Relaxed point defects in SiCu2Se2S (Cmc21)

Each is one defect in a periodic cell, named by the atoms that it adds and removes. Nearby atoms may have rearranged, and its site needn't be the most stable one. Unless it was free, the lattice is the bulk crystal's, which may come from another functional.

One Cu vacancy (Cu47S24Se48Si24, charge -1), relaxed in r2SCAN+rVV10:
143
Lattice="0 -13.0892 6.2041 11.3704 6.5446 6.2041 -11.3704 6.5446 6.2041" pbc="T T T"
S 0.062 0.994 2.146
Si -0.001 -1.023 2.963
Cu -1.65 2.134 3.058
S -0.011 -0.99 5.241
S 0.011 -7.547 5.266
Se 1.832 2.094 5.274
S -5.687 2.284 5.254
S 5.695 2.272 5.251
Se -1.866 -4.438 5.447
Se 1.867 -4.433 5.446
Se -3.822 -1.155 5.444
Se 3.819 -1.135 5.441
Se -1.859 2.112 5.434
Se -3.816 5.385 5.438
Se 3.811 5.37 5.438
Se 7.552 5.388 5.442
Se -7.55 5.413 5.457
Si -0.001 -12.051 6.13
Si 0.003 -5.5 6.097
Si -5.687 -2.224 6.083
Si 5.67 -2.216 6.08
Si 0.041 1.074 6.053
Cu 3.897 1.197 6.135
Si -5.688 4.333 6.085
Cu 1.7 4.314 6.144
Si 5.682 4.312 6.066
Cu -1.707 -8.7 6.18
Cu 1.692 -8.701 6.25
Cu -3.98 -5.418 6.175
Cu 3.971 -5.434 6.175
Cu -1.712 -2.149 6.166
Cu 1.709 -2.136 6.156
Cu -7.393 1.124 6.174
Cu -3.968 1.139 6.169
Cu 7.398 1.123 6.177
Cu -9.659 4.403 6.185
Cu -1.697 4.399 6.159
Cu 9.654 4.388 6.178
S -0.001 0.994 8.35
S 5.694 4.264 8.348
S 0.007 7.534 8.349
S -0.005 -5.541 8.358
S -5.686 -2.275 8.357
S 5.675 -2.285 8.356
S -5.7 4.28 8.359
Se -3.824 -5.383 8.549
Se -1.871 -2.109 8.541
Se 1.865 -2.11 8.536
Se -7.555 1.154 8.547
Se -3.824 1.169 8.545
Se 3.812 1.166 8.522
Se -1.866 4.428 8.536
Se 1.867 4.417 8.524
Se -3.804 7.703 8.543
Se 3.825 7.698 8.545
Se 7.57 7.716 8.549
Se 1.832 -8.779 8.607
Se -1.855 -8.653 8.55
Se 3.815 -5.413 8.55
Se 7.552 1.148 8.551
Se -9.501 4.433 8.557
Se 9.504 4.42 8.551
Se -7.615 7.789 8.606
Si 0.048 -7.611 9.161
Si -5.69 -4.318 9.197
Si 5.676 -4.333 9.182
Si -0.001 -1.039 9.174
Si -5.693 2.233 9.185
Si 5.681 2.22 9.173
Si 0.006 5.486 9.173
Si -5.703 8.74 9.161
Si 5.695 8.767 9.184
Cu -3.963 -7.675 9.268
Cu 3.91 -7.724 9.253
Cu -1.712 -4.392 9.278
Cu 1.716 -4.39 9.271
Cu -7.39 -1.129 9.297
Cu -3.977 -1.115 9.281
Cu 3.972 -1.113 9.273
Cu 7.389 -1.14 9.283
Cu -1.706 2.143 9.28
Cu 1.707 2.142 9.281
Cu 9.666 2.138 9.285
Cu -9.663 2.155 9.281
Cu -3.977 5.42 9.277
Cu 3.974 5.403 9.271
Cu 7.399 5.43 9.274
Cu -7.392 5.49 9.261
Cu -1.703 8.683 9.279
Cu 1.714 8.696 9.272
S 0.018 -7.536 11.45
S -5.692 -4.267 11.468
S 5.679 -4.272 11.458
S 0.002 -0.996 11.453
S -5.694 2.278 11.457
S 5.683 2.277 11.452
S 0.007 5.547 11.452
S -0.003 12.087 11.466
Se -1.864 -4.43 11.646
Se 1.87 -4.426 11.646
Se -3.819 -1.159 11.649
Se 3.819 -1.157 11.643
Se -1.867 2.111 11.649
Se 3.816 5.384 11.642
Se -1.862 8.651 11.647
Se 1.871 8.662 11.644
Se -9.513 -4.438 11.654
Se 9.508 -4.439 11.651
Se -7.565 -1.178 11.661
Se 7.552 -1.164 11.652
Se 1.867 2.111 11.651
Se -3.819 5.379 11.65
Si 0.004 -5.507 12.276
Si -5.687 -2.224 12.306
Si 5.684 -2.228 12.287
Si 0 1.044 12.29
Si 0.007 7.59 12.288
Cu -3.977 -5.418 12.375
Cu 3.971 -5.44 12.373
Cu 7.395 -5.414 12.38
Cu -1.709 -2.147 12.379
Cu 1.709 -2.142 12.382
Cu -3.983 1.13 12.377
Cu 3.977 1.123 12.38
Cu -1.706 4.396 12.377
Cu 1.71 4.398 12.382
Cu -7.396 -5.39 12.456
S -5.68 -2.276 14.565
S 5.683 -2.276 14.56
S -0.001 0.994 14.562
S 0.004 7.536 14.562
Se -3.816 1.162 14.749
Se -1.86 -2.115 14.753
Se 1.874 -2.106 14.756
Se 3.814 1.163 14.753
Se -1.863 4.43 14.751
Se 1.869 4.429 14.755
Si 0.003 -1.046 15.404
Si 0.004 5.496 15.403
Cu -3.972 -1.124 15.481
Cu 3.984 -1.121 15.5
Cu -1.704 2.145 15.494
Cu 1.7 2.147 15.5
